Relaxed point defects in SrBi3 (Pm-3m)

Each is one defect in a periodic cell, named by the atoms that it adds and removes. Nearby atoms may have rearranged, and its site needn't be the most stable one. Unless it was free, the lattice is the bulk crystal's, which may come from another functional.

Ag in place of one Bi atom (AgBi35Sr12), relaxed in r2SCAN:
48
Lattice="-5.0527 -5.0527 10.1053 10.1053 0 10.1053 -10.1053 5.0527 5.0527" pbc="T T T"
Bi -2.397 0.113 2.583
Bi -5.127 2.545 2.586
Sr -5.018 -0.001 5.044
Sr 0.003 -0.07 5.103
Bi -5.036 -2.509 7.593
Bi 0.006 -2.53 7.598
Bi -2.526 0 7.579
Bi 2.579 0.023 7.599
Bi -5.058 2.53 7.56
Bi -0.017 2.509 7.565
Bi -2.533 2.568 10.037
Bi 2.531 -2.474 10.136
Sr -0.035 0.001 10.114
Sr -5.056 0.07 10.055
Bi -7.579 2.526 10.105
Bi -2.608 -2.531 10.17
Sr -10.031 -0.053 10.179
Sr 5.144 0.076 10.171
Bi -12.625 2.484 10.174
Bi -7.36 -2.523 10.453
Bi -2.635 -4.998 12.585
Ag -5.053 -2.526 12.632
Bi 0.074 -2.545 12.572
Bi -2.656 -0.113 12.575
Bi 2.526 0 12.632
Bi -0.051 2.525 12.632
Bi -5.051 2.608 12.62
Bi -7.47 -0.055 12.678
Bi -2.746 -2.53 14.811
Sr -0.075 -5 15.085
Bi -7.497 -2.522 15.093
Sr -0.092 -0.076 15.092
Bi 2.522 2.474 15.128
Sr -0.001 4.991 15.115
Bi 2.518 -2.528 15.22
Sr -10.105 0 15.158
Sr -5.052 0.061 15.201
Bi -2.526 2.526 15.158
Bi 2.486 -5.013 17.654
Bi 0 -2.526 17.684
Bi -2.486 -0.039 17.715
Bi 2.474 -0.023 17.664
Bi -7.592 0.061 17.673
Bi -0.002 2.445 17.696
Bi -5.001 2.528 17.684
Bi -2.518 -2.525 20.149
Sr -5.053 0 20.211
Bi -2.513 -0.061 22.748
